Relaxed structures: amorphous La44Hf25Pb20Si11 oxide

A learned potential made each cell by melting and quenching, and DFT then relaxed it at 0 K.

A cell of the glass, with its volume free (Hf10La18O63Pb8Si4), relaxed in r2SCAN+rVV10:
103
Lattice="11.7801 0 0 0 11.7801 0 0 0 11.7801" pbc="T T T"
O 0.914 10 0.005
O 1.322 7.032 0.137
O 0.132 3.054 0.279
La 8.087 5.586 0.424
Si 4.477 5.23 0.555
O 8.271 2.98 0.77
La 2.55 2.368 0.864
O 5.966 4.703 0.914
O 9.898 11.676 0.92
O 4.885 2.18 1.307
O 10.303 5.35 1.361
O 10.779 8.774 1.412
O 2.632 11.768 1.501
Pb 10.293 3.195 1.835
O 3.54 5.122 1.881
La 3.007 7.608 1.944
Pb 6.466 8.856 1.924
La 11.729 10.896 2.068
La 8.068 0.694 2.185
O 7.918 7.169 2.335
O 4.797 10.628 2.757
Si 3.243 10.997 2.781
La 10.123 7.336 3.02
O 2.237 9.736 3.07
La 5.173 3.561 3.169
O 5.078 7.662 3.179
O 2.76 2.7 3.266
O 1.158 7.111 3.407
O 7.57 10.318 3.372
O 0.695 0.983 3.469
O 7.145 4.671 3.742
O 6.672 1.737 3.801
O 3.136 0.22 4.122
O 9.533 0.252 4.071
Si 2.086 1.53 4.142
O 10.908 9.62 4.122
Pb 0.763 5.147 4.294
La 6.686 6.676 4.637
La 5.667 11.673 4.728
Pb 8.346 3.135 4.795
Hf 8.953 10.228 4.902
O 10.607 6.123 5.03
O 8.739 8.165 5.144
La 1.113 8.88 5.086
La 11.229 0.815 5.63
O 4.956 4.841 5.589
O 1.694 1.899 5.673
O 4.772 1.545 6.082
O 1.719 6.079 6.123
O 7.287 10.731 6.083
O 5.238 7.382 6.497
O 1.151 10.817 6.454
O 10.314 2.737 6.611
Hf 9.698 7.068 6.597
O 9.92 10.909 6.72
O 7.21 3.156 6.773
Hf 3.706 6.002 6.765
Hf 5.222 3.185 6.93
O 8.046 5.946 6.873
O 11.449 8.28 6.888
Pb 4.384 9.337 7.125
O 3.263 4.012 7.291
Pb 0.533 3.505 7.356
Pb 2.624 0.521 7.528
O 2.684 7.882 7.476
Pb 8.156 0.258 7.671
O 10.857 5.777 7.841
Hf 0.771 6.857 7.889
La 8.948 4.052 8.202
O 0.537 1.167 8.25
La 11.721 10.293 8.407
O 9.011 7.912 8.463
O 4.396 5.91 8.698
La 6.634 6.842 8.711
O 5.036 2.977 8.956
O 5.12 8.804 9.08
O 1.807 5.682 9.238
Hf 3.342 4.138 9.312
O 2.26 10.439 9.271
O 7.754 10.734 9.426
O 0.572 8.149 9.459
O 10.8 3.527 9.581
O 10.262 0.556 9.819
O 1.782 3.057 9.877
O 7.573 5.006 9.877
La 3.073 7.824 10.029
Hf 0.065 1.863 10.135
Si 9.145 8.045 10.066
O 9.988 9.438 10.46
O 7.668 7.932 10.732
O 4.357 0.3 10.779
O 10.124 6.931 10.794
La 5.825 10.308 10.764
Hf 9.088 11.268 10.904
La 0.067 5.104 10.987
Hf 2.625 11.065 11.144
O 1.28 0.801 11.291
La 6.098 2.446 11.284
O 3.907 4.101 11.281
Hf 11.686 8.371 11.502
O 7.339 0.202 11.743
O 4.41 6.713 11.724
O 3.686 9.404 11.716

A cell of the glass, with its volume free (Hf10La16O60Pb8Si4), relaxed in r2SCAN+rVV10:
98
Lattice="11.7149 0 0 0 11.7149 0 0 0 11.7149" pbc="T T T"
O 2.988 9.293 0.011
O 3.107 6.691 0.13
O 1.975 0.721 0.286
Hf 9.968 4.998 0.379
O 6.09 6.139 0.469
Pb 8.642 9.628 0.474
O 10.014 11.538 0.548
Hf 9.35 1.823 0.732
O 8.744 6.528 0.778
Pb 1.213 2.83 0.868
La 4.984 8.081 1.009
O 11.532 5.273 1.495
O 7.656 1.249 1.67
O 9.044 3.743 1.673
O 0.662 10.216 1.695
Hf 5.843 2.182 1.921
La 2.969 10.969 1.964
O 5.035 4.049 2.058
O 10.873 1.627 2.23
Pb 7.188 5.604 2.361
Hf 10.979 11.333 2.422
O 4.482 0.933 2.469
Pb 0.833 6.888 2.593
O 4.92 9.708 2.55
O 9.478 10.172 3.017
O 4.973 6.821 3.195
La 10.952 3.69 3.407
O 1.386 5.118 3.865
O 10.248 6.658 3.931
Pb 7.85 0.005 4.044
O 6.236 2.387 3.958
La 3.968 4.864 4.225
O 3.088 10.915 4.294
O 0.066 11.264 4.309
Pb 4.79 8.623 4.469
O 9.252 1.752 4.616
O 3.048 2.598 4.653
O 0.992 8.65 4.834
La 4.61 0.951 4.896
O 0.39 2.256 4.912
La 10.471 9.042 4.995
O 7.95 5.879 5.323
Si 9.554 6.027 5.289
O 10.158 4.508 5.478
Hf 10.679 0.742 5.613
Hf 1.759 10.285 5.617
Si 1.819 2.324 5.687
La 7.641 3.374 5.748
O 3.102 6.469 5.789
O 9.288 10.961 5.772
La 0.756 5.688 6.096
O 5.433 4.379 6.176
O 2.063 0.847 6.407
O 6.415 1.047 6.526
O 10.216 6.984 6.455
O 1.863 3.573 6.733
Pb 7.172 7.917 6.718
O 0.117 10.684 6.811
O 3.142 9.504 6.878
O 10.947 1.552 7.364
O 6.307 10.163 7.435
Hf 2.979 7.571 7.464
O 1.025 7.479 7.582
Si 6.526 0.016 7.777
O 5.237 7.172 7.777
O 8.183 3.337 7.936
Hf 4.923 5.068 7.949
Hf 0.807 0.344 8.214
O 3.046 5.648 8.376
O 0.214 4.872 8.534
O 8.404 7.69 8.462
Pb 9.423 10.413 8.463
O 7.869 0.314 8.657
O 4.111 3.314 8.8
Hf 1.989 3.973 8.831
O 5.304 0.374 8.888
La 10.856 7.145 9.008
O 1.365 2.071 9.056
La 10.24 3.104 9.05
La 4.758 9.702 9.215
O 2.208 11.138 9.333
La 6.702 2.471 9.503
O 3.199 8.018 9.504
O 11.073 11.626 9.495
O 6.101 4.937 9.576
O 9.678 5.409 10.131
La 3.359 1.336 10.22
La 7.499 6.737 10.328
O 9.988 9.059 10.57
O 8.564 2.402 10.719
O 0.862 7.915 10.744
O 2.353 3.712 10.847
O 6.166 8.792 10.769
Si 2.459 7.894 10.957
La 0.448 10.337 11.07
O 10.925 3.074 11.505
La 4.447 4.642 11.521
O 5.3 2.343 11.585

A cell of the glass, with its volume free (Hf9La18O63Pb8Si5), relaxed in r2SCAN+rVV10:
103
Lattice="11.761 0 0 0 11.761 0 0 0 11.761" pbc="T T T"
La 3.19 3.59 0.253
O 0.944 9.423 0.325
O 7.629 1.557 0.474
O 4.549 5.897 0.529
O 9.299 7.963 0.608
Pb 7.677 9.405 0.556
O 4.329 10.888 0.599
O 5.948 3.785 0.693
O 7.224 6.161 0.682
O 10.537 1.668 0.941
O 9.527 10.877 0.959
Si 5.964 5.314 1.194
La 5.262 1.034 1.553
Pb 11.676 5.843 1.574
Hf 9.013 0.79 1.807
O 1.157 3.908 1.863
La 10.982 9.171 1.934
La 2.827 9.618 1.986
O 0.741 11.256 2.118
O 3.716 2.751 2.27
O 10.007 4.883 2.682
O 5.945 5.443 2.812
La 8.329 6.579 2.79
O 7.498 8.977 2.765
O 7.157 11.748 2.77
O 1.276 8.237 3.272
O 10.183 7.686 3.359
O 4.695 8.712 3.399
O 4.322 11.501 3.415
Hf 2.302 3.69 3.506
O 10.097 0.868 3.57
O 2.367 5.853 3.634
Hf 6.135 10.115 3.647
Hf 0.259 0.087 3.951
O 2.101 1.456 3.999
O 10.935 10.089 4.261
Pb 10.489 3.535 4.4
Si 1.603 7.096 4.369
Si 3.162 0.266 4.456
Pb 5.984 3.098 4.528
La 4.724 6.586 4.508
O 2.071 10.808 4.622
O 3.99 4.089 4.703
O 1.06 3.622 5.11
O 0.291 6.695 5.238
O 7.01 7.141 5.16
Hf 10.625 8.266 5.208
O 7.558 4.581 5.349
O 2.679 7.66 5.519
O 6.636 10.415 5.532
La 9.067 11.389 5.513
O 9.511 6.395 5.582
O 3.89 0.738 5.82
O 11.533 0.338 5.931
Si 7.956 6.059 5.929
O 7.843 1.412 6.245
O 9.123 9.016 6.371
La 2.953 2.94 6.606
O 5.474 2.98 6.837
O 11.675 8.856 6.911
O 10.017 3.683 6.97
Pb 1.459 10.679 6.985
La 5.905 0.529 7.119
O 4.944 7.199 7.138
O 3.169 5.23 7.368
La 11.09 5.727 7.368
La 6.882 8.644 7.38
Hf 2.975 7.357 7.486
La 7.861 3.381 7.609
O 7.799 6.071 7.557
La 11.209 1.77 7.77
O 9.539 11.276 7.847
O 1.69 1.314 7.857
Pb 5.254 5.163 8.347
Hf 10.151 9.261 8.307
O 1.312 6.577 8.376
O 5.824 10.446 8.471
O 0.354 3.907 8.709
O 2.827 8.895 8.776
O 7.079 1.597 9.142
O 10.571 7.336 9.056
O 3.324 3.288 9.236
Hf 2.019 4.837 9.208
O 8.364 8.826 9.173
O 11.481 10.074 9.619
Pb 3.081 1.115 9.665
O 3.63 6.205 9.817
Pb 8.617 11.744 9.842
O 10.446 1.423 9.923
O 7.691 4.205 9.968
La 0.947 8.115 10.25
La 4.57 9.86 10.268
La 8.661 6.541 10.473
O 5.643 7.717 10.494
Hf 6.759 2.688 10.861
O 4.878 1.924 11.104
O 1.499 4.984 11.089
Si 4.31 6.999 11.084
O 1.622 1.758 11.172
La 11.282 3.328 11.218
O 10.362 5.342 11.455
O 3.302 8.141 11.64
La 0.086 11.702 11.553

A cell of the glass, with its volume free (Hf10La16O59Pb7Si4), relaxed in r2SCAN+rVV10:
96
Lattice="11.5659 0 0 0 11.5659 0 0 0 11.5659" pbc="T T T"
Hf 9.189 4.229 0.027
O 11.026 5.186 0.045
O 5.648 5.854 0.301
La 9.753 0.969 0.414
Hf 6.167 1.991 0.433
O 1.941 4.654 0.664
O 5.577 0.127 0.927
O 0.358 0.367 0.929
O 1.037 7.073 0.875
Si 0.614 5.522 1.142
Si 10.015 9.248 1.223
O 5.063 3.39 1.279
O 9.046 10.537 1.479
O 9.992 2.968 1.551
O 9.206 7.83 1.59
O 7.684 1.636 1.658
O 8.096 4.686 1.662
La 3.586 10.587 1.659
O 3.327 8.245 1.874
Hf 6.112 5.059 2.14
O 11.316 9.417 2.215
La 3.044 3.519 2.556
O 3.156 1.187 2.657
O 0.48 5.222 2.727
O 6.972 6.88 2.829
Pb 1.347 7.966 2.892
Hf 8.603 3.097 3.048
O 4.399 5.584 3.034
Si 8.435 7.616 3.033
O 5.278 9.808 3.028
La 7.145 11.153 3
Pb 0.182 11.533 3.419
O 6.743 3.783 3.684
O 8.19 9.074 3.677
O 2.245 10.525 3.791
La 5.007 7.851 3.987
O 8.689 1.311 4.065
O 9.382 6.874 4.129
O 5.54 0.858 4.527
O 9.571 3.978 4.539
Hf 3.455 0.653 4.57
O 3.641 2.846 4.687
La 11.212 5.344 4.939
O 10.53 10.918 5.347
O 1.762 1.201 5.612
O 4.154 10.454 5.669
O 7.51 10.635 5.686
La 5.842 3.148 5.802
Pb 7.992 5.602 5.83
Hf 8.972 0.617 5.897
O 6.952 7.682 5.883
La 9.11 8.852 5.886
O 1.598 4.616 6.006
Pb 2.32 9.296 5.999
O 3.903 7.643 6.318
Hf 5.808 11.495 6.382
Hf 2.623 2.991 6.474
O 4.302 1.414 6.802
O 7.209 1.397 6.798
O 9.827 6.522 6.756
O 10.004 1.942 6.989
O 4.118 4.16 7.256
La 0.267 0.55 7.383
La 5.78 8.299 7.705
O 9.535 10.992 7.669
La 2.68 6.036 7.82
O 7.055 3.968 7.86
O 1.69 2.331 8.149
O 2.084 10.431 8.065
O 5.562 10.615 8.178
O 11.208 8.832 8.647
O 0.577 5.447 8.695
La 8.311 2.212 8.77
O 8.3 8.617 8.773
Pb 3.664 0.744 8.948
La 10.291 6.625 9.047
O 5.548 6.813 9.343
Hf 9.567 9.997 9.357
La 5.597 4.501 9.538
Hf 1.344 9.402 9.543
O 2.506 7.843 9.58
O 3.254 4.943 9.824
O 0.092 11.394 9.893
O 5.786 1.435 10.034
La 1.065 3.644 10.101
O 8.432 11.536 10.184
O 10.13 2.879 10.286
O 8.521 5.754 10.372
Pb 6.321 10.741 10.398
O 2.036 1.567 10.859
O 7.482 3.193 10.911
Si 1.166 0.249 11.123
Pb 7.17 7.362 11.076
O 2.152 10.469 11.12
O 10.312 9.174 11.181
La 3.366 6.653 11.51

A cell of the glass, with its volume free (Hf10La18O63Pb8Si4), relaxed in r2SCAN+rVV10:
103
Lattice="11.7951 0 0 0 11.7951 0 0 0 11.7951" pbc="T T T"
O 7.458 6.609 0.273
La 0.158 0.115 0.415
O 4.706 6.447 0.539
La 6.3 4.586 0.561
O 11.497 4.303 0.883
O 9.988 10.396 0.865
O 5.324 0.013 0.98
Pb 3.003 9.919 1.158
Hf 9.749 3.242 1.428
O 2.45 0.364 1.52
O 3.063 3.133 1.535
O 9.977 7.343 1.696
Hf 4.17 1.491 1.82
O 5.841 2.734 2.09
O 7.073 8.674 2.115
La 7.618 11.118 2.113
O 8.618 4.756 2.17
Hf 8.059 6.917 2.225
O 8.886 1.617 2.326
O 1.068 10.119 2.409
O 0.104 1.199 2.457
La 1.252 3.678 2.747
Pb 10.67 9.33 2.768
O 6.345 5.74 2.963
Pb 4.082 5.867 2.996
O 3.634 8.067 3.286
Hf 1.676 0.178 3.519
O 10.639 3.274 3.502
O 3.968 0.527 3.601
Pb 7.097 3.539 3.625
O 0.753 5.823 3.629
O 9.472 11.096 3.642
Hf 10.254 1.217 3.869
La 1.557 7.922 4.129
O 8.659 6.925 4.202
O 6.755 10.885 4.238
O 2.031 2.046 4.435
La 4.723 9.878 4.419
La 10.402 5.45 4.559
O 2.314 10.503 4.837
O 0.027 0.258 4.857
O 4.549 5.794 5.267
O 9.059 1.334 5.509
La 6.698 6.718 5.509
O 5.304 3.062 5.656
La 8.461 10.888 5.829
La 3.932 1.319 5.883
O 5.441 8.492 6.01
Pb 0.739 2.566 6.309
O 11.527 6.59 6.288
O 2.168 7.761 6.292
O 2.331 4.303 6.371
O 9.675 4.166 6.605
La 0.765 10.656 6.614
O 10.404 9.798 6.735
La 7.498 2.757 6.789
Hf 4.353 4.591 6.804
O 4.482 10.901 6.953
O 6.577 0.636 7.149
O 6.395 5.02 7.212
Hf 1.478 6.04 7.247
O 1.947 0.913 7.286
O 8.033 7.706 7.279
La 3.871 8.43 7.835
O 6.991 10.051 7.845
Si 5.809 11.206 7.853
La 10.402 7.856 8.034
Si 10.373 4.388 8.053
O 0.212 4.561 8.132
O 3.477 6.022 8.103
O 4.296 2.857 8.209
Si 7.315 8.55 8.45
O 1.927 9.922 8.51
O 9.677 5.621 8.831
O 0.966 7.193 8.854
O 7.624 2.957 9.028
O 10.3 2.998 8.984
O 6.005 7.929 9.141
Pb 7.307 5.338 9.243
La 2.78 0.192 9.443
O 5.24 11.286 9.377
O 8.495 8.687 9.57
Si 4.12 3.191 9.803
O 9.246 0.124 9.976
O 2.628 3.822 10.046
O 11.079 9.259 10.113
Hf 8.996 2.115 10.233
O 3.397 8.306 10.225
Hf 1.296 8.783 10.171
O 5.108 4.385 10.316
O 1.066 1.267 10.394
La 0.443 3.355 10.471
O 4.29 1.842 10.73
La 3.136 6.104 10.752
Hf 9.275 10.142 10.778
Pb 6.321 0.674 10.926
O 1.798 10.484 11.187
O 7.409 10.31 11.538
O 10.515 2.043 11.649
O 8.305 3.33 11.703
Pb 10.896 6.473 11.72
O 1.208 7.385 11.702
La 5.995 8.327 11.658

A cell of the glass, with its volume free (Hf9La16O60Pb8Si5), relaxed in r2SCAN+rVV10:
98
Lattice="11.4679 0 0 0 11.4679 0 0 0 11.4679" pbc="T T T"
O 8.771 2.764 0.107
O 9.383 10.302 0.182
O 3.088 11.049 0.29
O 0.494 7.89 0.377
Pb 4.756 8.028 0.431
O 4.294 1.987 0.518
Pb 9.667 7.968 0.536
La 10.191 0.891 0.628
O 6.649 6.735 0.638
Si 1.265 3.301 0.833
O 1.557 1.694 0.934
O 11.127 3.462 1.061
Pb 1.29 9.829 1.241
Hf 9.332 4.464 1.298
La 6.533 2.369 1.455
O 2.19 4.303 1.714
O 5.382 11.387 1.699
Hf 3.29 0.908 2.025
O 4.852 4.954 2.208
O 7.603 4.468 2.266
O 8.219 0.96 2.41
La 1.113 6.493 2.414
O 2.512 8.375 2.367
O 10.261 5.788 2.514
Hf 6.347 6.118 2.59
O 5.395 8.074 2.722
La 6.704 10.282 3.141
O 10.709 0.791 3.155
O 4.677 1.942 3.235
O 3.071 10.788 3.319
O 2.121 2.032 3.443
Si 9.173 0.875 3.748
Pb 11.396 3.046 3.793
La 3.425 4.095 3.897
Pb 10.601 9.443 3.935
Hf 3.629 8.77 4.09
O 1.337 4.992 4.229
O 8.816 8.173 4.413
O 6.942 6.085 4.548
O 0.313 7.303 4.525
O 8.775 10.911 4.462
O 3.208 6.854 4.643
O 6.394 0.597 4.729
Si 5.161 1.6 4.758
La 9.798 6.151 4.823
O 8.995 2.045 4.854
O 5.342 9.405 4.998
La 1.798 0.331 5.1
O 5.482 3.142 5.256
O 0.003 10.363 5.725
O 4.044 1.045 5.823
O 0.569 2.328 5.794
O 2.648 9.454 5.844
Hf 1.661 6.312 5.896
La 7.054 8.08 6.049
Pb 7.251 4.273 6.159
O 2.564 4.053 6.326
La 7.904 0.614 6.608
O 0.113 4.921 6.561
Si 1.043 3.581 6.726
O 8.901 6.834 7.028
O 0.509 7.583 7.091
Hf 1.018 9.544 7.341
O 5.507 5.147 7.41
La 4.388 2.828 7.545
La 4.393 10.037 7.549
O 7.022 10.129 7.45
O 3.016 6.383 7.574
O 1.614 0.071 7.71
O 5.31 7.782 7.683
O 6.662 2.315 7.81
Pb 10.938 0.947 7.881
Si 4.579 6.368 8.035
O 0.901 2.967 8.215
Hf 10.226 7.579 8.315
O 10.702 9.539 8.393
O 2.432 9.081 8.756
O 8.63 0.835 8.936
O 8.6 4.046 8.947
O 4.346 0.29 9.167
O 11.295 6.316 9.382
O 3.591 3.06 9.491
Hf 7.575 2.446 9.658
La 10.831 4.083 9.723
O 4.72 6.156 9.671
O 8.766 7.885 9.734
Pb 1.939 7.157 9.824
La 8.017 10.191 9.776
La 2.156 1.287 9.93
La 7.294 5.881 9.913
O 11.267 1.352 10.076
O 6.334 3.781 10.704
O 5.855 9.646 10.747
O 1.534 3.801 10.794
O 6.781 0.937 10.896
Hf 5.02 11.441 11.064
La 4.05 4.344 11.207
O 9.291 5.56 11.217
